Relaxed structures from a DFT study of interstitial O in amorphous In-Ga-Zn oxide (In:Ga:Zn = 5:1:3)

They can include metastable forms and reference structures, such as a clean host or a free molecule. Learned potentials proposed many of the starting structures, and made any amorphous part.

A periodic cell (Ga8In40O97Zn24), relaxed in r2SCAN:
169
Lattice="12.9703 0 0 0 12.9703 0 0 0 12.9703" pbc="T T T"
Ga 4.859 8.333 0.086
O 11.705 9.666 0.07
O 7.695 0.996 0.236
In 3.658 5.046 0.18
O 3.362 2.891 0.294
O 10.831 3.5 0.267
O 3.5 9.519 0.344
O 12.783 12.152 0.53
O 5.469 12.068 0.696
In 6.182 2.877 0.794
Zn 0.798 0.739 0.897
In 9.188 2.284 0.867
O 9.178 11.267 0.888
O 0.956 7.786 1.015
O 9.723 8.027 1.239
O 5.565 4.949 1.271
In 7.414 12.265 1.426
O 0.735 2.611 1.516
In 7.246 6.259 1.588
O 5.827 7.861 1.62
In 11.031 12.193 1.554
O 12.249 5.673 1.75
Zn 12.097 3.695 1.843
O 9.218 5.478 1.86
In 12.759 9.384 1.862
O 10.46 1.105 1.952
O 2.518 0.435 2.133
Zn 3.05 9.365 2.227
O 5.078 1.879 2.326
In 2.843 2.689 2.341
O 7.768 2.979 2.327
O 2.993 4.956 2.253
In 9.203 9.693 2.339
O 1.445 10.382 2.435
In 4.431 12.551 2.384
In 1.203 6.344 2.644
In 10.617 6.818 2.842
O 7.336 10.484 2.858
O 11.096 10.545 2.891
O 2.925 7.568 3.104
In 4.687 5.978 3.224
Zn 5.855 9.203 3.19
O 7.883 0.214 3.255
O 4.34 10.518 3.267
O 12.399 7.891 3.387
In 1.407 12.129 3.416
O 11.067 3.389 3.534
O 12.482 12.88 3.457
In 8.937 4.296 3.626
O 6.949 5.706 3.647
Zn 11.209 1.48 3.737
In 6.68 1.837 3.825
O 9.156 8.214 3.801
O 0.813 4.835 4.073
O 5.218 12.951 4.285
O 2.765 2.673 4.431
O 5.298 7.781 4.47
O 10.194 5.728 4.678
In 7.788 11.728 4.679
Zn 11.966 4.651 4.752
In 11.547 11.611 4.934
O 8.223 2.958 4.987
Ga 2.237 4.334 5.113
O 3.742 5.456 5.123
O 0.194 10.229 5.121
O 2.589 12.32 5.1
Zn 6.94 6.935 5.198
In 3.194 7.814 5.162
Ga 12.727 8.435 5.152
O 10.766 0.591 5.425
O 9.62 10.765 5.441
In 4.605 11.158 5.386
In 3.843 1.195 5.486
Ga 9.468 8.899 5.45
O 1.131 7.358 5.623
O 6.563 10.361 5.61
O 5.728 2.261 5.703
O 11.089 8.254 6.076
O 3.172 9.762 6.072
Zn 9.27 1.768 6.16
Zn 6.983 3.763 6.325
O 8.122 0.035 6.362
O 8.076 8.086 6.434
O 12.209 5.311 6.57
In 1.562 11.162 6.562
O 6.503 5.59 6.669
In 10.478 6.377 6.867
O 12.699 12.075 6.918
O 10.896 2.635 7.008
O 1.793 4.372 6.952
O 5.066 12.506 7.023
Zn 11.971 0.933 7.165
O 3.342 7.217 7.181
Ga 7.09 9.564 7.212
In 6.538 1.001 7.318
O 2.908 1.17 7.271
In 4.479 5.552 7.345
Zn 9.343 11.927 7.399
O 7.929 2.557 7.581
In 1.301 6.505 7.614
Zn 2.632 2.878 8.019
O 4.474 3.654 8.037
In 12.717 3.864 7.967
O 9.168 5.408 8.091
In 3.395 9.107 8.129
O 5.548 9.441 8.109
O 8.556 10.335 8.093
O 0.458 1.962 8.174
O 1.189 8.587 8.227
O 2.7 11.258 8.38
O 10.815 3.01 8.456
O 10.646 12.836 8.491
In 7.32 6.206 8.588
In 3.924 0.076 8.74
Zn 12.223 11.578 8.722
O 10.981 7.555 8.897
O 5.34 6.716 9.115
In 8.882 3.447 9.226
O 12.839 5.593 9.151
O 5.837 1.124 9.304
In 9.634 9.081 9.346
O 2.515 5.664 9.427
O 7.795 7.973 9.589
O 7.051 4.359 9.762
In 12.904 8.477 9.834
O 11.541 10.089 9.758
O 3.103 1.852 9.91
In 5.153 3.147 9.905
Zn 5.607 8.645 9.862
Zn 10.998 5.976 9.964
O 0.576 12.188 10.102
Ga 10.348 0.53 10.22
In 0.786 1.379 10.172
O 3.624 9.134 10.189
O 8.827 1.553 10.295
Zn 4 6.329 10.449
In 2.412 10.888 10.476
Ga 1.149 5.345 10.623
O 10.136 4.445 10.698
O 0.459 3.54 10.826
O 11.767 1.439 10.857
O 3.979 12.214 10.973
In 7.103 0.77 11.126
O 0.661 7.116 11.213
O 4.818 4.686 11.341
O 7.165 11.701 11.301
Zn 11.537 3.228 11.392
O 0.976 9.765 11.38
O 10.42 12.106 11.419
O 9.294 9.2 11.49
Zn 6.742 4.954 11.614
Zn 7.671 8.109 11.559
In 12.344 11.215 11.663
O 5.553 2.024 11.833
O 6.004 9.102 11.8
In 3.619 1.194 11.916
Zn 5.412 11.085 11.934
Zn 8.878 11.105 11.874
O 10.988 6.681 12.028
O 1.572 1.139 12.13
O 3.775 7.017 12.312
Zn 2.047 8.332 12.373
O 1.585 5.122 12.538
O 7.749 6.431 12.46
Ga 10.516 8.371 12.608
Zn 1.33 3.176 12.654
O 7.909 3.726 12.665
In 9.575 5.167 12.684
Zn 12.887 6.412 12.955

A periodic cell (Ga8In40O97Zn24), relaxed in HSE06:
169
Lattice="12.9703 0 0 0 12.9703 0 0 0 12.9703" pbc="T T T"
In 3.706 5.022 0.12
Ga 4.83 8.307 0.095
O 11.713 9.677 0.115
O 7.692 0.942 0.213
O 10.857 3.487 0.249
O 3.373 2.887 0.28
O 3.462 9.467 0.379
O 12.796 12.179 0.521
In 6.266 2.772 0.734
O 5.519 11.998 0.74
In 9.236 2.217 0.759
Zn 0.847 0.748 0.864
O 5.721 4.82 0.882
O 9.156 11.225 0.922
O 0.929 7.781 1.037
O 9.744 8.042 1.284
O 0.795 2.619 1.512
In 11.031 12.132 1.497
In 7.437 12.25 1.47
In 7.186 6.171 1.586
O 5.713 7.769 1.667
Zn 12.145 3.679 1.778
O 12.257 5.654 1.791
O 10.418 1.021 1.919
O 9.178 5.453 1.873
In 12.737 9.357 1.92
O 2.543 0.442 2.128
O 3.133 5.028 2.212
O 5.121 1.869 2.283
In 2.899 2.719 2.319
O 7.834 2.899 2.279
Zn 3.011 9.395 2.252
In 9.204 9.669 2.397
In 4.444 12.563 2.363
O 1.395 10.38 2.508
In 1.214 6.345 2.614
In 10.598 6.799 2.822
O 7.351 10.456 2.909
O 11.085 10.547 2.899
O 2.845 7.614 3.192
Zn 5.824 9.228 3.2
O 7.832 0.186 3.302
In 4.606 6.165 3.278
O 4.318 10.552 3.269
O 12.369 7.865 3.431
In 1.429 12.164 3.405
O 11.14 3.297 3.474
In 9.102 4.104 3.51
O 12.499 12.838 3.478
O 6.693 5.755 3.589
Zn 11.213 1.384 3.696
In 6.675 1.846 3.801
O 9.169 8.177 3.839
O 0.899 4.847 4.033
O 5.145 0.016 4.27
O 2.828 2.734 4.396
O 10.184 5.616 4.575
O 5.225 7.899 4.554
Zn 12.057 4.563 4.653
In 7.82 11.711 4.72
In 11.548 11.584 4.94
O 8.231 2.969 4.951
Ga 2.274 4.367 5.138
O 2.543 12.332 5.12
O 3.73 5.532 5.178
Zn 6.863 6.962 5.181
In 3.115 7.87 5.24
Ga 12.67 8.37 5.212
O 0.117 10.158 5.219
O 10.742 0.551 5.405
O 9.625 10.727 5.448
In 4.578 11.196 5.378
In 3.83 1.223 5.463
Ga 9.445 8.87 5.492
O 5.743 2.266 5.67
O 1.09 7.339 5.74
O 6.533 10.438 5.657
O 11.022 8.118 6.11
O 3.156 9.811 6.109
Zn 9.244 1.754 6.152
Zn 6.973 3.772 6.283
O 8.121 0.03 6.401
O 8.003 8.112 6.415
O 12.134 5.154 6.469
In 10.396 6.175 6.636
In 1.529 11.156 6.567
O 6.565 5.613 6.68
O 12.688 12.073 6.931
O 10.845 2.582 7.014
O 1.785 4.39 6.957
O 5.029 12.559 6.999
Zn 11.945 0.919 7.166
O 2.916 1.268 7.237
O 3.366 7.278 7.237
Ga 7.073 9.587 7.223
In 6.524 1.019 7.288
In 4.538 5.633 7.32
Zn 9.33 11.925 7.455
O 7.899 2.594 7.58
In 1.357 6.552 7.721
In 12.741 3.856 7.929
Zn 2.693 2.962 8.029
O 4.522 3.738 8.013
O 5.554 9.495 8.149
O 8.574 10.305 8.1
O 0.411 1.951 8.177
O 9.257 5.522 8.169
In 3.412 9.178 8.169
O 1.228 8.632 8.313
O 10.779 3.096 8.371
O 2.676 11.318 8.39
O 10.637 12.825 8.534
In 7.348 6.218 8.629
In 3.882 0.126 8.694
Zn 12.244 11.606 8.749
O 12.84 5.591 9.082
O 5.369 6.744 9.102
O 11.054 7.665 9.092
O 5.828 1.142 9.265
In 8.875 3.409 9.255
O 2.489 5.681 9.433
In 9.639 9.098 9.401
O 7.803 7.981 9.628
In 5.233 3.166 9.842
O 7.098 4.391 9.798
Zn 10.908 5.928 9.76
O 11.542 10.167 9.823
O 3.094 1.865 9.861
In 12.885 8.516 9.875
Zn 5.634 8.67 9.886
O 0.585 12.217 10.137
In 0.768 1.398 10.158
O 3.665 9.227 10.214
Ga 10.35 0.511 10.259
O 8.812 1.513 10.279
Zn 4.016 6.31 10.409
In 2.411 10.931 10.488
Ga 1.122 5.369 10.627
O 10.144 4.453 10.67
O 11.755 1.468 10.832
O 0.463 3.57 10.813
O 3.973 12.248 11.003
In 7.088 0.729 11.088
O 4.774 4.649 11.234
O 0.662 7.125 11.217
O 7.17 11.677 11.253
Zn 11.548 3.263 11.355
O 0.991 9.791 11.391
O 9.298 9.2 11.537
O 10.422 12.147 11.523
Zn 7.682 8.091 11.601
Zn 6.689 4.908 11.724
In 12.353 11.214 11.678
In 3.62 1.246 11.848
O 5.574 2.002 11.787
O 6.009 9.085 11.856
Zn 5.422 11.088 11.934
Zn 8.874 11.103 11.905
O 1.582 1.185 12.095
O 10.992 6.668 12.137
O 3.794 6.994 12.274
Zn 2.026 8.324 12.378
O 1.6 5.132 12.542
O 7.768 6.41 12.489
Zn 1.357 3.194 12.636
O 8.021 3.64 12.59
Ga 10.528 8.37 12.646
In 9.58 5.155 12.669
Zn 12.862 6.412 12.957

A periodic cell (Ga8In40O97Zn24, charge -1, net moment 1 μB), relaxed in r2SCAN:
169
Lattice="12.9703 0 0 0 12.9703 0 0 0 12.9703" pbc="T T T"
Ga 4.853 8.283 0.02
O 11.634 9.653 0.069
In 3.818 4.937 0.169
O 3.483 9.456 0.246
O 7.737 0.962 0.286
O 10.747 3.444 0.327
O 3.553 2.747 0.444
O 12.785 12.143 0.454
O 5.412 12.073 0.709
In 6.177 2.828 0.84
O 9.041 11.199 0.814
O 0.852 7.708 0.914
Zn 0.893 0.619 0.978
In 9.183 2.251 1.003
O 9.615 8.026 1.214
In 10.909 12.154 1.241
O 5.601 4.95 1.376
O 0.756 2.576 1.511
O 5.848 7.891 1.55
In 7.347 12.241 1.455
In 7.289 6.318 1.581
O 12.216 5.643 1.714
Zn 12.103 3.676 1.817
O 9.237 5.476 1.824
In 12.746 9.419 1.852
O 10.52 1.02 1.952
O 2.914 4.948 2.104
Zn 3.056 9.377 2.14
O 1.479 10.454 2.196
O 2.463 0.373 2.265
In 9.185 9.711 2.342
O 5.167 1.787 2.408
In 2.788 2.63 2.389
O 7.767 2.986 2.378
In 4.399 12.564 2.444
In 1.157 6.368 2.595
In 10.622 6.83 2.795
O 11.043 10.66 2.756
O 7.301 10.478 2.873
O 2.912 7.574 3.009
In 4.648 5.979 3.15
Zn 5.806 9.225 3.172
O 7.922 0.188 3.26
O 12.393 7.892 3.313
O 4.275 10.533 3.254
O 11.055 3.349 3.491
In 8.918 4.366 3.635
O 7.07 5.73 3.645
Zn 11.33 1.449 3.711
In 1.402 11.847 3.663
O 12.632 12.952 3.656
O 9.211 8.234 3.789
In 6.759 1.815 3.868
O 0.84 4.795 3.98
O 2.831 2.688 4.448
O 5.311 7.741 4.365
O 5.252 12.891 4.355
O 10.261 5.74 4.637
Zn 11.997 4.615 4.656
O 0.126 10.271 4.721
In 7.741 11.714 4.695
In 11.515 11.645 4.895
O 8.255 3.027 5.022
O 3.732 5.478 5.017
Ga 2.25 4.348 5.075
In 3.205 7.814 5.084
Ga 12.761 8.522 5.079
Zn 6.92 6.926 5.19
O 2.586 12.485 5.25
O 9.613 10.764 5.436
O 10.735 0.732 5.487
In 3.933 1.26 5.523
O 1.1 7.339 5.503
Ga 9.491 8.886 5.456
In 4.54 11.164 5.47
O 6.521 10.364 5.633
O 5.785 2.266 5.719
O 3.175 9.73 5.929
O 11.135 8.254 6.045
Zn 9.353 1.934 6.224
Zn 6.958 3.8 6.334
O 8.162 0.03 6.351
O 8.066 8.078 6.39
O 12.219 5.109 6.51
O 6.453 5.608 6.692
In 10.597 6.336 6.829
O 1.785 4.318 6.872
O 12.555 11.888 6.87
O 3.314 7.241 7.093
O 5.078 12.574 7.061
In 1.502 12.723 7.056
Ga 7.038 9.5 7.206
Zn 11.548 0.83 7.302
In 6.62 0.989 7.316
O 2.975 1.298 7.37
Zn 9.268 11.846 7.401
In 4.429 5.619 7.49
In 1.25 6.424 7.476
O 7.935 2.58 7.562
O 10.749 2.68 7.772
O 0.335 1.376 7.901
In 12.685 3.588 7.906
In 3.134 9.217 7.938
O 9.253 5.346 8.027
O 5.459 9.409 8.041
O 4.539 3.672 8.091
O 8.513 10.257 8.099
O 1.068 8.463 8.158
Zn 2.673 3.059 8.26
O 2.679 11.483 8.399
In 7.371 6.1 8.581
Zn 12.197 11.34 8.647
O 10.561 12.603 8.634
O 11.002 7.507 8.835
In 4.12 0.066 8.876
O 12.758 5.516 9.046
In 9.124 3.369 9.083
O 2.562 5.738 9.206
O 5.381 6.65 9.199
O 6.015 1.089 9.328
In 9.644 9.001 9.304
O 1.11 3.316 9.511
O 7.871 7.858 9.524
O 7.208 4.26 9.734
Zn 5.39 8.595 9.762
O 11.55 9.975 9.835
In 5.288 3.085 9.923
Zn 10.999 5.925 9.915
In 12.939 8.316 9.85
O 3.336 1.72 9.993
O 3.474 9.122 9.994
In 0.876 1.282 10.067
O 0.539 12.123 10.071
Ga 10.432 0.496 10.287
O 8.945 1.557 10.31
Ga 1.152 5.148 10.344
Zn 3.939 6.213 10.456
In 2.405 10.867 10.463
O 11.839 1.61 10.611
O 10.168 4.386 10.666
O 3.985 12.144 11.053
In 7.222 0.798 11.17
O 0.791 6.933 11.183
O 4.959 4.651 11.329
O 0.982 9.674 11.345
O 7.164 11.722 11.28
Zn 7.601 8.078 11.442
O 9.229 9.207 11.433
Zn 11.52 3.202 11.518
Zn 6.871 4.907 11.549
In 12.38 11.105 11.636
O 10.483 12.18 11.615
O 2.284 4.519 11.749
O 5.929 9.067 11.674
Zn 8.871 11.098 11.803
O 5.627 1.986 11.858
O 0 4.433 11.949
In 3.677 1.138 12.001
O 10.901 6.715 11.958
Zn 5.439 11.062 11.952
O 1.562 1.214 12.112
O 3.776 6.928 12.305
O 7.754 6.432 12.429
Zn 2.021 8.223 12.351
Ga 10.415 8.382 12.59
Zn 1.355 3.126 12.688
O 7.896 3.699 12.723
In 9.561 5.132 12.665
Zn 12.738 6.309 12.825

A periodic cell (Ga8In40O97Zn24, charge -1, net moment 1 μB), relaxed in HSE06:
169
Lattice="12.9703 0 0 0 12.9703 0 0 0 12.9703" pbc="T T T"
Ga 4.847 8.273 0.02
O 11.672 9.637 0.049
In 3.816 4.923 0.168
O 7.747 0.958 0.292
O 10.726 3.441 0.323
O 3.472 9.428 0.258
O 3.521 2.746 0.434
O 12.77 12.162 0.432
In 6.195 2.817 0.841
O 9.065 11.211 0.831
O 5.456 12.027 0.754
O 0.846 7.702 0.913
Zn 0.925 0.601 0.956
In 9.183 2.246 1.009
O 9.669 8.036 1.218
In 10.936 12.145 1.278
O 5.579 4.937 1.393
O 0.749 2.559 1.515
O 5.842 7.869 1.545
In 7.377 12.244 1.476
In 7.264 6.282 1.589
O 12.214 5.641 1.718
Zn 12.091 3.676 1.811
O 9.225 5.484 1.819
In 12.74 9.394 1.853
O 10.475 0.99 1.968
O 2.896 4.959 2.077
Zn 3.041 9.388 2.149
O 1.45 10.449 2.224
O 2.466 0.364 2.265
In 9.209 9.701 2.339
O 5.182 1.784 2.382
In 2.766 2.632 2.376
O 7.777 2.978 2.38
In 4.396 12.561 2.431
In 1.15 6.365 2.584
O 11.065 10.631 2.741
In 10.627 6.82 2.792
O 7.345 10.465 2.891
O 2.887 7.579 3.024
In 4.603 6.004 3.123
Zn 5.815 9.231 3.155
O 4.284 10.535 3.248
O 7.868 0.178 3.295
O 12.404 7.878 3.317
O 11.048 3.331 3.479
In 8.914 4.37 3.633
O 7.092 5.72 3.644
Zn 11.302 1.43 3.718
In 1.378 11.842 3.676
O 12.605 12.921 3.666
O 9.247 8.232 3.779
In 6.743 1.828 3.862
O 0.842 4.813 3.976
O 5.302 7.732 4.339
O 5.172 12.916 4.346
O 2.834 2.709 4.423
Zn 11.996 4.599 4.636
O 10.266 5.728 4.618
In 7.784 11.693 4.71
O 0.11 10.259 4.757
In 11.527 11.638 4.939
O 8.243 3.032 5.014
O 3.722 5.497 4.978
Ga 2.251 4.369 5.065
In 3.209 7.809 5.089
Ga 12.76 8.503 5.083
Zn 6.897 6.911 5.184
O 2.546 12.489 5.254
Ga 9.501 8.866 5.449
O 9.632 10.746 5.429
O 10.723 0.728 5.502
In 3.907 1.273 5.503
O 1.108 7.347 5.54
In 4.538 11.186 5.457
O 6.516 10.404 5.642
O 5.775 2.256 5.709
O 3.219 9.724 5.935
O 11.131 8.214 6.045
Zn 9.336 1.935 6.223
Zn 6.948 3.796 6.333
O 8.153 0.01 6.373
O 8.049 8.094 6.357
O 12.189 5.047 6.498
O 6.449 5.61 6.711
In 10.613 6.304 6.826
O 1.794 4.344 6.862
O 12.565 11.906 6.884
O 3.343 7.241 7.094
O 5.07 12.584 7.062
In 1.503 12.739 7.062
Ga 7.043 9.505 7.189
Zn 11.544 0.844 7.308
In 6.609 0.989 7.301
O 2.973 1.314 7.348
Zn 9.246 11.844 7.446
In 4.451 5.639 7.533
In 1.29 6.431 7.49
O 7.926 2.573 7.562
O 10.747 2.682 7.801
O 0.337 1.387 7.902
In 12.68 3.589 7.911
In 3.159 9.221 7.933
O 9.245 5.344 8.001
O 5.482 9.395 8.04
O 4.542 3.697 8.104
O 8.529 10.224 8.099
Zn 2.673 3.076 8.247
O 1.109 8.457 8.173
O 2.679 11.523 8.406
In 7.383 6.097 8.587
O 10.557 12.619 8.639
Zn 12.192 11.369 8.666
O 11.013 7.507 8.841
In 4.118 0.093 8.861
O 12.762 5.515 9.019
In 9.116 3.373 9.078
O 2.567 5.74 9.215
O 5.399 6.654 9.225
O 6.021 1.093 9.319
In 9.652 8.981 9.314
O 1.105 3.317 9.507
O 7.905 7.825 9.546
O 7.208 4.264 9.732
In 12.953 8.343 9.835
Zn 5.399 8.611 9.769
O 11.556 9.97 9.826
In 5.304 3.081 9.911
Zn 11.019 5.936 9.937
O 3.365 1.746 9.972
O 3.492 9.171 9.974
In 0.844 1.292 10.06
O 0.534 12.14 10.076
Ga 10.426 0.506 10.292
O 8.938 1.562 10.315
Ga 1.139 5.163 10.324
In 2.413 10.895 10.45
Zn 3.954 6.196 10.468
O 11.829 1.619 10.622
O 10.146 4.401 10.662
O 3.979 12.166 11.066
In 7.224 0.802 11.175
O 0.77 6.95 11.159
O 4.941 4.618 11.334
O 0.998 9.701 11.321
O 7.178 11.736 11.281
O 9.238 9.205 11.439
Zn 11.495 3.221 11.51
Zn 7.607 8.073 11.456
Zn 6.857 4.898 11.553
In 12.381 11.106 11.633
O 10.491 12.17 11.586
O 5.929 9.064 11.686
O 2.231 4.544 11.77
Zn 8.882 11.1 11.821
O 5.632 1.976 11.865
O 0.017 4.445 11.937
In 3.675 1.17 11.965
O 10.889 6.705 11.967
Zn 5.454 11.083 11.959
O 1.571 1.209 12.079
O 3.786 6.908 12.31
O 7.741 6.423 12.446
Zn 2.007 8.235 12.351
Ga 10.434 8.384 12.585
Zn 1.337 3.094 12.69
O 7.883 3.701 12.736
In 9.544 5.132 12.673
Zn 12.732 6.314 12.819

A periodic cell (Ga8In40O97Zn24, charge -2), relaxed in r2SCAN:
169
Lattice="12.9703 0 0 0 12.9703 0 0 0 12.9703" pbc="T T T"
Ga 4.838 8.286 0.026
O 7.943 0.839 0.144
In 3.801 4.887 0.146
O 11.607 9.694 0.089
O 10.697 3.464 0.299
O 3.433 9.418 0.25
O 12.748 12.172 0.446
O 3.84 2.689 0.684
O 5.465 11.809 0.735
In 6.141 2.844 0.83
O 8.961 11.217 0.833
Zn 0.889 0.621 0.943
O 0.795 7.733 0.922
In 9.163 2.259 0.976
O 9.6 8.066 1.235
In 10.835 12.179 1.175
O 0.65 2.605 1.446
O 5.558 4.969 1.449
In 7.298 12.383 1.531
In 7.272 6.305 1.606
O 5.813 7.879 1.569
O 12.185 5.649 1.721
Zn 11.99 3.695 1.808
O 9.244 5.499 1.817
O 10.569 1.065 1.909
In 12.715 9.455 1.877
O 2.811 4.976 2.046
Zn 3.013 9.378 2.138
O 2.466 0.427 2.248
O 5.732 1.253 2.151
O 1.46 10.498 2.169
In 2.546 2.756 2.361
O 7.787 3.011 2.381
In 9.15 9.757 2.359
In 4.388 12.507 2.382
In 1.107 6.378 2.586
O 11.02 10.721 2.75
In 10.605 6.863 2.801
O 7.276 10.499 2.938
O 2.864 7.588 3.018
In 4.567 6.048 3.09
Zn 5.79 9.242 3.16
O 8.138 0.143 3.344
O 12.389 7.903 3.327
O 4.226 10.514 3.262
O 11.034 3.345 3.509
In 8.936 4.391 3.644
O 12.658 0.024 3.721
Zn 11.289 1.433 3.708
O 7.154 5.755 3.672
In 1.404 11.873 3.651
O 9.237 8.278 3.806
In 6.901 1.747 3.869
O 0.844 4.75 3.962
O 5.213 12.869 4.338
O 2.897 2.726 4.389
O 5.293 7.749 4.35
O 10.301 5.76 4.633
Zn 12.001 4.611 4.656
O 0.119 10.264 4.696
In 7.776 11.67 4.742
In 11.517 11.65 4.893
O 8.295 3.034 5.028
O 3.704 5.524 4.958
Ga 2.265 4.364 5.075
In 3.196 7.807 5.102
Ga 12.761 8.519 5.097
Zn 6.885 6.925 5.2
O 2.574 12.489 5.247
O 10.729 0.729 5.503
In 3.941 1.255 5.486
O 1.091 7.327 5.529
Ga 9.496 8.872 5.493
O 9.642 10.748 5.493
In 4.534 11.165 5.462
O 5.812 2.252 5.644
O 6.51 10.368 5.685
O 3.177 9.728 5.943
O 11.145 8.247 6.079
Zn 9.361 1.933 6.244
Zn 6.957 3.81 6.307
O 8.165 0.008 6.392
O 8.049 8.071 6.402
O 12.231 5.075 6.515
O 6.399 5.605 6.689
O 1.828 4.328 6.87
In 10.628 6.324 6.858
O 12.57 11.874 6.874
O 3.321 7.242 7.114
O 5.065 12.572 7.064
In 1.508 12.732 7.055
Ga 7.036 9.489 7.241
Zn 11.553 0.82 7.308
In 6.604 0.99 7.292
O 2.984 1.312 7.337
Zn 9.27 11.826 7.443
O 7.915 2.577 7.54
In 1.269 6.42 7.518
In 4.408 5.618 7.579
O 10.759 2.677 7.784
O 0.337 1.37 7.905
In 12.699 3.585 7.921
O 9.191 5.303 7.884
In 3.138 9.234 7.954
O 4.564 3.648 8.088
O 5.458 9.383 8.074
O 8.526 10.225 8.122
O 1.08 8.476 8.166
Zn 2.692 3.049 8.271
O 2.672 11.497 8.417
In 7.377 6.109 8.546
O 10.582 12.588 8.647
Zn 12.215 11.332 8.653
In 4.119 0.074 8.887
O 11.012 7.464 8.857
In 9.114 3.394 9.041
O 12.832 5.534 9.048
O 2.606 5.704 9.228
O 5.397 6.641 9.242
O 6.01 1.102 9.301
In 9.666 8.974 9.328
O 1.119 3.302 9.501
O 7.909 7.821 9.54
O 7.218 4.27 9.698
Zn 5.357 8.575 9.796
O 11.566 9.959 9.834
In 5.329 3.095 9.925
In 0.005 8.316 9.87
O 3.319 1.72 9.983
Zn 11.131 5.918 10.014
O 3.463 9.151 10.009
In 0.88 1.289 10.085
O 0.54 12.138 10.093
Ga 10.429 0.491 10.294
O 8.955 1.568 10.252
Ga 1.203 5.098 10.426
Zn 3.967 6.143 10.512
In 2.412 10.894 10.501
O 11.837 1.599 10.634
O 10.07 4.453 10.635
In 7.241 0.774 11.11
O 7.152 11.695 11.106
O 3.974 12.189 11.08
O 0.847 6.945 11.199
Zn 11.416 3.224 11.45
O 5.045 4.624 11.366
Zn 7.597 8.081 11.443
O 9.211 9.233 11.442
O 0.976 9.693 11.358
Zn 6.93 4.928 11.517
In 12.368 11.107 11.639
O 10.459 12.168 11.622
O 5.921 9.053 11.68
O 5.656 1.944 11.838
O 2.361 4.384 11.767
O 12.79 4.521 11.788
Zn 8.803 11.123 11.834
Zn 5.476 11.077 11.906
In 3.664 1.249 12.019
O 10.888 6.766 11.967
O 1.571 1.303 12.145
O 3.798 6.903 12.325
Zn 2.003 8.21 12.373
O 7.753 6.45 12.457
Zn 1.095 3.246 12.606
Ga 10.391 8.422 12.61
O 7.858 3.706 12.745
In 9.554 5.166 12.669
Zn 12.717 6.292 12.807
